Relaxed structures: amorphous Al0.7Zn0.3O0.98N0.25 on GaN

The learned potential PET-MAD made the insulator by melting and quenching. DFT then relaxed each cell, the stacks only partly.

A periodic stack with two interfaces, and hydrogen caps where the channel is cut (Al44Ga120H18N138O67Zn19), relaxed in r2SCAN:
406
Lattice="9.5674 5.5237 0 -9.5674 5.5237 0 0 0 48.1395" pbc="T T T"
Ga -6.427 5.525 0.003
Ga 3.164 5.542 0.022
Ga -0.064 0.064 0.067
Ga -4.816 2.784 0.062
Ga 4.753 2.792 0.072
Ga -1.647 8.371 0.062
N -0.023 1.893 0.625
N 3.126 1.863 0.611
N 1.553 4.63 0.594
N 4.767 4.64 0.649
N -4.797 4.659 0.593
N -0.045 7.428 0.617
N 3.116 7.392 0.646
N 1.534 10.131 0.614
N -3.187 1.909 0.681
N -1.592 4.693 0.669
N 7.935 4.677 0.674
N -3.212 7.416 0.69
Ga -3.181 1.847 2.595
Ga 3.174 1.847 2.575
Ga -0.002 1.855 2.581
Ga -4.78 4.613 2.575
Ga -1.592 4.614 2.593
Ga 1.586 4.602 2.564
Ga 4.787 4.611 2.592
Ga 7.963 4.616 2.608
Ga -3.191 7.368 2.613
Ga -0.003 7.371 2.58
Ga 3.175 7.368 2.593
Ga 1.585 10.121 2.586
N 0 0 3.237
N -4.784 2.762 3.237
N -1.595 2.762 3.237
N 1.595 2.762 3.237
N 4.784 2.762 3.237
N -6.378 5.524 3.237
N -3.189 5.524 3.237
N 0 5.524 3.237
N 3.189 5.524 3.237
N 6.378 5.524 3.237
N -1.595 8.286 3.237
N 1.595 8.286 3.237
Ga 0 0 5.194
Ga -4.784 2.762 5.194
Ga -1.595 2.762 5.194
Ga 1.595 2.762 5.194
Ga 4.784 2.762 5.194
Ga -6.378 5.524 5.194
Ga -3.189 5.524 5.194
Ga 0 5.524 5.194
Ga 3.189 5.524 5.194
Ga 6.378 5.524 5.194
Ga -1.595 8.286 5.194
Ga 1.595 8.286 5.194
N -3.189 1.841 5.835
N 0 1.841 5.835
N 3.189 1.841 5.835
N -7.973 4.603 5.835
N -4.784 4.603 5.835
N -1.595 4.603 5.835
N 1.595 4.603 5.835
N 4.784 4.603 5.835
N 7.973 4.603 5.835
N -3.189 7.365 5.835
N 0 7.365 5.835
N 3.189 7.365 5.835
Ga -3.189 1.841 7.792
Ga 0 1.841 7.792
Ga 3.189 1.841 7.792
Ga -7.973 4.603 7.792
Ga -4.784 4.603 7.792
Ga -1.595 4.603 7.792
Ga 1.595 4.603 7.792
Ga 4.784 4.603 7.792
Ga 7.973 4.603 7.792
Ga -3.189 7.365 7.792
Ga 0 7.365 7.792
Ga 3.189 7.365 7.792
N 0 0 8.432
N -4.784 2.762 8.432
N -1.595 2.762 8.432
N 1.595 2.762 8.432
N 4.784 2.762 8.432
N -6.378 5.524 8.432
N -3.189 5.524 8.432
N 0 5.524 8.432
N 3.189 5.524 8.432
N 6.378 5.524 8.432
N -1.595 8.286 8.432
N 1.595 8.286 8.432
Ga 0 0 10.389
Ga -4.784 2.762 10.389
Ga -1.595 2.762 10.389
Ga 1.595 2.762 10.389
Ga 4.784 2.762 10.389
Ga -6.378 5.524 10.389
Ga -3.189 5.524 10.389
Ga 0 5.524 10.389
Ga 3.189 5.524 10.389
Ga 6.378 5.524 10.389
Ga -1.595 8.286 10.389
Ga 1.595 8.286 10.389
N -3.189 1.841 11.029
N 0 1.841 11.029
N 3.189 1.841 11.029
N -7.973 4.603 11.029
N -4.784 4.603 11.029
N -1.595 4.603 11.029
N 1.595 4.603 11.029
N 4.784 4.603 11.029
N 7.973 4.603 11.029
N -3.189 7.365 11.029
N 0 7.365 11.029
N 3.189 7.365 11.029
H -3.189 1.841 12.049
H 0 1.841 12.049
H 3.189 1.841 12.049
H -7.973 4.603 12.049
H -1.595 4.603 12.049
H 4.784 4.603 12.049
H -3.189 7.365 12.049
H 0 7.365 12.049
H 3.189 7.365 12.049
H -3.189 1.841 16.009
H 0 1.841 16.009
H 3.189 1.841 16.009
H -7.973 4.603 16.009
H -1.595 4.603 16.009
H 4.784 4.603 16.009
H -3.189 7.365 16.009
H 0 7.365 16.009
H 3.189 7.365 16.009
N -3.189 1.841 17.029
N 0 1.841 17.029
N 3.189 1.841 17.029
N -7.973 4.603 17.029
N -4.784 4.603 17.029
N -1.595 4.603 17.029
N 1.595 4.603 17.029
N 4.784 4.603 17.029
N 7.973 4.603 17.029
N -3.189 7.365 17.029
N 0 7.365 17.029
N 3.189 7.365 17.029
Ga 0 0 17.669
Ga -4.784 2.762 17.669
Ga -1.595 2.762 17.669
Ga 1.595 2.762 17.669
Ga 4.784 2.762 17.669
Ga -6.378 5.524 17.669
Ga -3.189 5.524 17.669
Ga 0 5.524 17.669
Ga 3.189 5.524 17.669
Ga 6.378 5.524 17.669
Ga -1.595 8.286 17.669
Ga 1.595 8.286 17.669
N 0 0 19.626
N -4.784 2.762 19.626
N -1.595 2.762 19.626
N 1.595 2.762 19.626
N 4.784 2.762 19.626
N -6.378 5.524 19.626
N -3.189 5.524 19.626
N 0 5.524 19.626
N 3.189 5.524 19.626
N 6.378 5.524 19.626
N -1.595 8.286 19.626
N 1.595 8.286 19.626
Ga -3.189 1.841 20.266
Ga 0 1.841 20.266
Ga 3.189 1.841 20.266
Ga -7.973 4.603 20.266
Ga -4.784 4.603 20.266
Ga -1.595 4.603 20.266
Ga 1.595 4.603 20.266
Ga 4.784 4.603 20.266
Ga 7.973 4.603 20.266
Ga -3.189 7.365 20.266
Ga 0 7.365 20.266
Ga 3.189 7.365 20.266
N -3.189 1.841 22.223
N 0 1.841 22.223
N 3.189 1.841 22.223
N -7.973 4.603 22.223
N -4.784 4.603 22.223
N -1.595 4.603 22.223
N 1.595 4.603 22.223
N 4.784 4.603 22.223
N 7.973 4.603 22.223
N -3.189 7.365 22.223
N 0 7.365 22.223
N 3.189 7.365 22.223
Ga 0 0 22.863
Ga -4.784 2.762 22.863
Ga -1.595 2.762 22.863
Ga 1.595 2.762 22.863
Ga 4.784 2.762 22.863
Ga -6.378 5.524 22.863
Ga -3.189 5.524 22.863
Ga 0 5.524 22.863
Ga 3.189 5.524 22.863
Ga 6.378 5.524 22.863
Ga -1.595 8.286 22.863
Ga 1.595 8.286 22.863
N 0 0 24.82
N -4.784 2.762 24.82
N -1.595 2.762 24.82
N 1.595 2.762 24.82
N 4.784 2.762 24.82
N -6.378 5.524 24.82
N -3.189 5.524 24.82
N 0 5.524 24.82
N 3.189 5.524 24.82
N 6.378 5.524 24.82
N -1.595 8.286 24.82
N 1.595 8.286 24.82
Ga -0.001 1.838 25.448
Ga -6.374 7.364 25.437
Ga 0 7.363 25.443
Ga 1.585 10.122 25.446
Ga -4.766 4.609 25.473
Ga -1.604 4.597 25.471
Ga 1.6 4.6 25.468
Ga 4.793 4.59 25.484
Ga 3.196 7.35 25.466
Ga -3.179 7.361 25.508
Ga 6.382 7.358 25.507
Ga -1.584 10.13 25.455
N 0.022 1.815 27.367
N -4.723 4.616 27.435
N -1.605 4.554 27.41
N 1.621 4.555 27.432
N -6.358 7.318 27.367
N 0.022 7.322 27.372
N 3.231 7.276 27.409
N -1.529 10.133 27.378
N 1.599 10.07 27.386
N 4.848 4.511 27.456
N -3.123 7.346 27.5
N 6.389 7.316 27.524
Ga -6.374 5.475 27.946
Ga 1.611 2.691 27.995
Ga -0.006 5.483 27.982
Ga 1.618 8.212 27.974
Ga -1.538 2.718 28.091
Ga -4.787 2.768 28.062
Ga 3.244 5.41 28.103
Ga 6.459 5.432 28.073
Ga -9.515 5.53 28.077
Ga -4.774 8.177 28.099
Ga -1.51 8.314 28.069
Ga -3.117 5.504 28.184
O 1.709 2.449 29.846
O -5.188 3.027 29.841
O -6.669 5.384 29.8
O -0.114 5.518 29.815
O 1.756 8.14 29.841
O -1.024 8.652 29.807
O -0.053 0.292 29.904
O -1.25 2.859 29.896
O -5.011 7.655 29.905
O 6.64 4.985 29.951
N 3.413 5.116 30.029
O -2.886 5.548 30.086
Al 2.942 9.332 30.543
Zn 3.494 6.968 30.607
Zn 0.111 7.316 30.641
Zn 1.717 4.397 30.694
Al -6.59 6.926 30.694
Al -1.345 4.413 30.81
Al 5.124 5.087 30.81
Al -1.122 10.205 30.767
Al -3.885 6.755 31.045
Al 0.17 1.93 31.07
N 0.276 3.804 31.819
N 5.197 6.519 31.872
O -2.961 7.888 31.914
O -1.31 1.026 31.952
O -5.356 6.306 31.988
O 1.752 1.29 32.058
O -2.537 3.742 32.144
Al -2.808 1.922 32.215
O 2.808 8.674 32.158
O -0.426 6.534 32.41
N -0.524 9.46 32.431
Al -1.5 7.915 32.826
Zn 4.059 7.499 33.048
Al 0.272 5.051 33.136
Al -6.577 6.388 33.328
Zn 1.244 9.419 33.426
Zn 8.015 5.178 33.498
Al -2.503 3.793 33.944
O -2.917 2.094 34.029
O -0.912 4.378 34.34
N -6.943 4.951 34.428
O 3.427 2.209 34.462
O -1.913 7.87 34.527
N 1.539 5.379 34.569
O 6.661 4.885 34.734
Zn 2.457 3.748 34.876
O 3.855 7.405 34.901
O 0.859 8.061 35.036
O -3.563 4.593 35.07
Zn -5.48 3.927 35.445
Zn 5.71 6.455 35.35
Al 2.193 6.951 35.393
Al 0.146 4.754 35.722
Al -3.023 8.881 35.654
Al -0.678 7.689 35.778
Al -5.336 7.565 36.067
Zn -7.57 5.449 36.153
O -3.657 7.099 36.198
O 4.795 3.719 36.312
Al -2.777 5.605 36.283
O 0.943 3.371 36.42
N -0.914 6.012 36.575
O -1.525 8.967 36.747
O -6.431 6.709 37.068
O 2.358 7.194 37.135
O 5.658 6.282 37.293
O -5.415 3.556 37.395
O 1.02 10.093 37.529
O -2.767 4.774 37.881
O -0.979 2.067 38.075
Al 0.531 2.919 38.087
Zn 5.015 4.382 38.142
Al 1.747 8.541 38.141
Al -0.668 9.736 38.081
Al 4.054 7.195 38.244
Al -1.113 5.43 38.357
Al 7.038 6.855 38.404
Al -4.281 4.132 38.676
O 0.405 4.621 38.814
O 3.516 5.422 38.83
O 0.111 8.351 38.934
O 7.734 5.164 39.033
Zn -6.265 6.739 38.989
O 2.007 2.707 39.135
N -3.89 2.362 39.242
O 2.814 8.117 39.448
O -3.637 8.63 39.473
Al 2.145 4.524 39.603
O -1.663 6.485 39.643
N -4.812 5.675 39.706
Al -3.391 6.918 39.962
Al -0.458 7.584 40.427
Al 6.97 4.209 40.52
Al 5.668 7.307 40.944
Al 2.347 7.861 41.127
O 0.907 6.71 41.171
N 6.018 5.518 41.335
N 2.48 4.509 41.441
N -1.429 8.644 41.538
Zn 1.85 2.647 41.624
Zn 4.231 5.036 41.623
O 0.141 3.638 41.732
Al -5.027 5.787 41.669
O -3.497 6.685 41.707
O 3.966 7.465 41.743
O -6.804 6.497 41.828
O 1.414 9.241 41.773
N -2.966 2.723 42.229
Al 0.823 5.245 42.366
Al -1.348 3.498 42.689
Al -7.201 4.934 42.672
N -5.461 4.528 42.908
Al -2.095 7.042 42.915
Al -0.294 9.361 42.939
Al -4.662 2.93 43.024
Zn 7.03 6.341 42.972
N -1.224 5.321 43.252
O -0.72 2.174 43.793
O 8.028 4.895 43.816
O -8.433 4.871 43.927
O -0.363 7.917 43.929
O 1.548 5.873 43.964
O -3.197 7.715 44.051
O 5.132 7.078 44.15
Al 0.658 7.058 45.018
Zn -1.509 4.906 45.198
Al -0.165 2.124 45.414
Zn 1.74 4.567 45.394
Al 7.712 4.743 45.527
Zn -3.009 2.259 45.605
Al 1.345 10.174 45.627
Al 4.636 6.375 45.681
Al -3.209 7.516 45.702
Zn -6.439 7.321 45.753
N 1.485 2.749 46.037
O 1.309 8.445 46.145
O 9.38 5.57 46.222
N 6.334 5.737 46.199
O 0.169 5.833 46.243
N -1.466 3.121 46.252
O -6.825 5.481 46.303
O 3.251 5.507 46.296
O -2.847 5.908 46.338
O -4.782 7.982 46.381
O 4.705 8.008 46.429
O -1.948 8.663 46.367
Ga 1.536 2.802 48.018
Ga -1.618 2.877 48.117
Ga -3.17 5.588 48.125
Ga -0.032 5.6 48.091
Ga 6.349 5.607 48.092
Ga 1.546 8.29 48.076

A periodic stack with two interfaces, and hydrogen caps where the channel is cut (Al44Ga120H18N138O67Zn19), relaxed in r2SCAN:
406
Lattice="9.5674 5.5237 0 -9.5674 5.5237 0 0 0 48.3237" pbc="T T T"
Ga -1.538 2.747 0.046
Ga -6.365 5.545 0.017
Ga 1.457 8.315 0.007
Ga -3.123 5.531 0.078
Ga 0.006 5.532 0.117
Ga -1.645 8.341 0.093
Ga -4.754 2.831 0.186
N -3.193 1.844 0.62
N 0.082 1.871 0.649
N 3.18 1.891 0.578
N -7.959 4.614 0.604
N 1.661 4.673 0.62
N 4.816 4.685 0.642
N 8 4.664 0.615
N -3.241 7.394 0.649
N 3.155 7.477 0.6
N -4.751 4.645 0.692
N -1.566 4.592 0.722
N -0.07 7.373 0.71
Ga 0.021 1.839 2.574
Ga 3.184 1.857 2.561
Ga -7.981 4.61 2.565
Ga -4.781 4.615 2.635
Ga -1.592 4.598 2.633
Ga 1.608 4.604 2.581
Ga 4.795 4.615 2.576
Ga 7.978 4.623 2.561
Ga -3.201 7.373 2.597
Ga -0.012 7.366 2.636
Ga 3.175 7.374 2.597
Ga 6.386 7.352 2.598
N 0 0 3.237
N -4.784 2.762 3.237
N -1.595 2.762 3.237
N 1.595 2.762 3.237
N 4.784 2.762 3.237
N -6.378 5.524 3.237
N -3.189 5.524 3.237
N 0 5.524 3.237
N 3.189 5.524 3.237
N 6.378 5.524 3.237
N -1.595 8.286 3.237
N 1.595 8.286 3.237
Ga 0 0 5.194
Ga -4.784 2.762 5.194
Ga -1.595 2.762 5.194
Ga 1.595 2.762 5.194
Ga 4.784 2.762 5.194
Ga -6.378 5.524 5.194
Ga -3.189 5.524 5.194
Ga 0 5.524 5.194
Ga 3.189 5.524 5.194
Ga 6.378 5.524 5.194
Ga -1.595 8.286 5.194
Ga 1.595 8.286 5.194
N -3.189 1.841 5.835
N 0 1.841 5.835
N 3.189 1.841 5.835
N -7.973 4.603 5.835
N -4.784 4.603 5.835
N -1.595 4.603 5.835
N 1.595 4.603 5.835
N 4.784 4.603 5.835
N 7.973 4.603 5.835
N -3.189 7.365 5.835
N 0 7.365 5.835
N 3.189 7.365 5.835
Ga -3.189 1.841 7.792
Ga 0 1.841 7.792
Ga 3.189 1.841 7.792
Ga -7.973 4.603 7.792
Ga -4.784 4.603 7.792
Ga -1.595 4.603 7.792
Ga 1.595 4.603 7.792
Ga 4.784 4.603 7.792
Ga 7.973 4.603 7.792
Ga -3.189 7.365 7.792
Ga 0 7.365 7.792
Ga 3.189 7.365 7.792
N 0 0 8.432
N -4.784 2.762 8.432
N -1.595 2.762 8.432
N 1.595 2.762 8.432
N 4.784 2.762 8.432
N -6.378 5.524 8.432
N -3.189 5.524 8.432
N 0 5.524 8.432
N 3.189 5.524 8.432
N 6.378 5.524 8.432
N -1.595 8.286 8.432
N 1.595 8.286 8.432
Ga 0 0 10.389
Ga -4.784 2.762 10.389
Ga -1.595 2.762 10.389
Ga 1.595 2.762 10.389
Ga 4.784 2.762 10.389
Ga -6.378 5.524 10.389
Ga -3.189 5.524 10.389
Ga 0 5.524 10.389
Ga 3.189 5.524 10.389
Ga 6.378 5.524 10.389
Ga -1.595 8.286 10.389
Ga 1.595 8.286 10.389
N -3.189 1.841 11.029
N 0 1.841 11.029
N 3.189 1.841 11.029
N -7.973 4.603 11.029
N -4.784 4.603 11.029
N -1.595 4.603 11.029
N 1.595 4.603 11.029
N 4.784 4.603 11.029
N 7.973 4.603 11.029
N -3.189 7.365 11.029
N 0 7.365 11.029
N 3.189 7.365 11.029
H -3.189 1.841 12.049
H 0 1.841 12.049
H 3.189 1.841 12.049
H -7.973 4.603 12.049
H -1.595 4.603 12.049
H 4.784 4.603 12.049
H -3.189 7.365 12.049
H 0 7.365 12.049
H 3.189 7.365 12.049
H -3.189 1.841 16.009
H 0 1.841 16.009
H 3.189 1.841 16.009
H -7.973 4.603 16.009
H -1.595 4.603 16.009
H 4.784 4.603 16.009
H -3.189 7.365 16.009
H 0 7.365 16.009
H 3.189 7.365 16.009
N -3.189 1.841 17.029
N 0 1.841 17.029
N 3.189 1.841 17.029
N -7.973 4.603 17.029
N -4.784 4.603 17.029
N -1.595 4.603 17.029
N 1.595 4.603 17.029
N 4.784 4.603 17.029
N 7.973 4.603 17.029
N -3.189 7.365 17.029
N 0 7.365 17.029
N 3.189 7.365 17.029
Ga 0 0 17.669
Ga -4.784 2.762 17.669
Ga -1.595 2.762 17.669
Ga 1.595 2.762 17.669
Ga 4.784 2.762 17.669
Ga -6.378 5.524 17.669
Ga -3.189 5.524 17.669
Ga 0 5.524 17.669
Ga 3.189 5.524 17.669
Ga 6.378 5.524 17.669
Ga -1.595 8.286 17.669
Ga 1.595 8.286 17.669
N 0 0 19.626
N -4.784 2.762 19.626
N -1.595 2.762 19.626
N 1.595 2.762 19.626
N 4.784 2.762 19.626
N -6.378 5.524 19.626
N -3.189 5.524 19.626
N 0 5.524 19.626
N 3.189 5.524 19.626
N 6.378 5.524 19.626
N -1.595 8.286 19.626
N 1.595 8.286 19.626
Ga -3.189 1.841 20.266
Ga 0 1.841 20.266
Ga 3.189 1.841 20.266
Ga -7.973 4.603 20.266
Ga -4.784 4.603 20.266
Ga -1.595 4.603 20.266
Ga 1.595 4.603 20.266
Ga 4.784 4.603 20.266
Ga 7.973 4.603 20.266
Ga -3.189 7.365 20.266
Ga 0 7.365 20.266
Ga 3.189 7.365 20.266
N -3.189 1.841 22.223
N 0 1.841 22.223
N 3.189 1.841 22.223
N -7.973 4.603 22.223
N -4.784 4.603 22.223
N -1.595 4.603 22.223
N 1.595 4.603 22.223
N 4.784 4.603 22.223
N 7.973 4.603 22.223
N -3.189 7.365 22.223
N 0 7.365 22.223
N 3.189 7.365 22.223
Ga 0 0 22.863
Ga -4.784 2.762 22.863
Ga -1.595 2.762 22.863
Ga 1.595 2.762 22.863
Ga 4.784 2.762 22.863
Ga -6.378 5.524 22.863
Ga -3.189 5.524 22.863
Ga 0 5.524 22.863
Ga 3.189 5.524 22.863
Ga 6.378 5.524 22.863
Ga -1.595 8.286 22.863
Ga 1.595 8.286 22.863
N 0 0 24.82
N -4.784 2.762 24.82
N -1.595 2.762 24.82
N 1.595 2.762 24.82
N 4.784 2.762 24.82
N -6.378 5.524 24.82
N -3.189 5.524 24.82
N 0 5.524 24.82
N 3.189 5.524 24.82
N 6.378 5.524 24.82
N -1.595 8.286 24.82
N 1.595 8.286 24.82
Ga -7.973 4.621 25.438
Ga 3.202 7.356 25.439
Ga 6.38 7.359 25.44
Ga 0.004 1.831 25.49
Ga -4.784 4.602 25.476
Ga -1.595 4.598 25.456
Ga 1.588 4.594 25.454
Ga 4.776 4.594 25.48
Ga -0.028 7.35 25.476
Ga -6.367 7.364 25.479
Ga -3.199 7.369 25.5
Ga -1.583 10.125 25.488
N 0.003 1.784 27.444
N -4.775 4.563 27.426
N -1.589 4.563 27.391
N 1.568 4.555 27.363
N 4.742 4.585 27.434
N -6.35 7.31 27.411
N -3.215 7.348 27.441
N 3.182 7.345 27.416
N 6.373 7.325 27.364
N -1.573 10.105 27.418
N 1.603 10.1 27.379
N -0.036 7.311 27.518
Ga 1.57 8.267 27.778
Ga -1.595 2.705 27.988
Ga 1.619 2.691 28.049
Ga -3.173 5.501 28.019
Ga 3.126 5.479 28.047
Ga 6.378 5.481 27.973
Ga 4.805 8.253 28.041
Ga 0.003 5.426 28.089
Ga -6.377 5.482 28.07
Ga 4.746 2.741 28.159
Ga -1.645 8.287 28.192
Ga 0.012 10.993 28.184
O -1.909 2.712 29.838
O 1.9 2.858 29.806
O 6.378 5.516 29.847
O 2.573 5.683 29.803
O -0.097 4.931 29.934
O -3.027 5.301 29.858
O -6.336 5.362 29.895
O 4.874 7.891 29.858
O -1.9 8.459 29.946
O 0.364 10.806 29.917
O 4.855 2.968 29.997
Al 6.373 7.173 30.505
Al 6.333 3.825 30.578
Al -1.685 4.367 30.58
Al 1.557 4.388 30.557
Zn 3.201 7.307 30.652
Zn -4.63 5.734 30.789
Al -7.813 5.026 30.924
O 2.05 8.796 31.331
Zn 3.508 2.651 31.604
O 6.452 7.135 32.231
N 2.016 3.908 32.267
O 6.08 4.096 32.267
O -1.801 4.173 32.254
N -5.093 6.539 32.427
O 3.373 6.74 32.538
N -7.866 5.932 32.564
Zn 0.977 2.461 32.962
Al 2.342 8.18 32.968
Zn 5.094 6.05 33.132
Al -2.138 2.771 33.231
Zn -0.034 0.153 33.327
Zn 1.902 5.453 33.409
Zn -3.561 6.801 33.362
Al -6.316 5.644 33.535
O -6.135 3.819 33.797
Al -2.751 9.439 33.827
N -0.652 1.927 33.937
N 1.019 7.371 33.993
O -1.028 9.774 33.977
O -2.299 7.719 34.268
O -3.309 3.2 34.463
Al -0.531 8.18 34.647
O 5.597 4.849 34.7
Al -4.971 3.147 34.987
O -5.901 6.134 35.163
O 4.125 6.997 35.207
O 2.521 4.97 35.331
Zn 2.042 7.063 35.582
Al -0.443 1.882 35.779
Al 4.234 5.314 35.77
O 1.329 1.927 36.09
Zn 1.263 3.855 36.318
Zn -2.834 3.333 36.388
O -0.452 8.477 36.393
N -0.868 3.526 36.593
Al -6.862 6.506 36.606
N -4.732 3.792 36.726
Zn -4.386 5.751 36.724
N -1.169 0.713 37.089
Zn 6.85 5.154 37.153
O -2.546 6.103 37.155
Zn 0.152 10.24 37.232
O 4.796 4.806 37.358
O -5.481 7.337 37.433
O 2.434 7.409 37.427
N -7.434 4.988 37.534
O -2.804 8.769 37.508
Al -1.509 7.56 37.56
Al -1.314 4.928 37.677
O -0.145 6.247 37.696
Al 3.272 9.004 37.659
Al 5.089 3.135 38.002
O 1.944 4.454 38.039
Al 1.5 6.176 38.237
Zn -0.853 2.241 38.415
O -1.828 4.025 39.079
O 0.199 9.67 39.341
Al -7.722 4.798 39.394
O -1.638 7.494 39.528
O 3.105 8.969 39.47
Al 1.599 4.021 39.703
O 0.544 2.625 39.775
O -4.267 8.229 39.801
O 1.35 5.844 39.956
O -3.89 2.477 40.365
Al -2.882 3.869 40.45
O -3.96 5.418 40.413
Al -3.075 6.96 40.389
Al -0.745 8.748 40.427
Al 4.034 8.183 40.722
N -7.329 5.921 40.759
O 2.749 3.663 40.971
Al 0.842 1.505 41.156
Al 4.428 3.289 41.222
Al -5.629 5.624 41.295
Al 1.315 6.61 41.523
O -0.856 1.031 41.554
O 0.165 7.909 41.71
O -1.808 9.415 41.694
O -1.824 3.901 41.893
N 3.076 7.011 41.91
O 5.111 4.631 42.031
O -5.522 3.982 42.056
O -5.017 7.2 42.121
O -2.336 6.667 42.208
O 0.592 5.339 42.468
Al 8.213 5.329 42.686
O 0.737 2.386 42.757
Zn 1.825 3.875 42.78
Al 4.069 5.689 42.836
Al -1.07 2.561 42.892
Al -1.102 5.311 42.976
Al -1.199 8.224 43.025
Al 3.485 8.279 43.192
Al -3.763 6.922 43.324
O -0.575 9.716 43.841
O -1.714 1.158 43.914
O 4.686 6.983 43.932
O 3.16 4.569 43.979
O -3.051 8.336 44.109
O -0.753 6.882 44.169
N -1.223 4.034 44.332
O -4.42 5.591 44.336
N 2.702 9.001 44.653
Zn 0.956 9.944 45.131
Al -5.441 4.409 45.313
Al 5.131 6.696 45.617
Al -1.371 0.957 45.681
Al -2.577 3.913 45.661
Al 3.268 4.153 45.689
Zn 2.481 7.355 45.673
Al -3.112 9.191 45.669
Al -0.047 3.851 45.779
Al -0.559 7.12 45.869
O -4.249 3.051 45.971
Zn -4.492 6.743 46.007
N 6.537 5.562 46.193
N 0.132 0.162 46.299
N 4.751 3.098 46.339
O 1.669 3.436 46.308
N 3.554 5.916 46.388
N -1.399 2.723 46.517
O 0.879 8.008 46.531
O -1.832 8.21 46.543
O -3.023 5.418 46.563
O -5.954 5.497 46.563
O -0.149 5.509 46.567
Ga 0.073 0.052 48.125
Ga 1.608 2.835 48.235
Ga 6.42 5.537 48.188
Ga 4.761 2.868 48.275
Ga 3.258 5.64 48.272
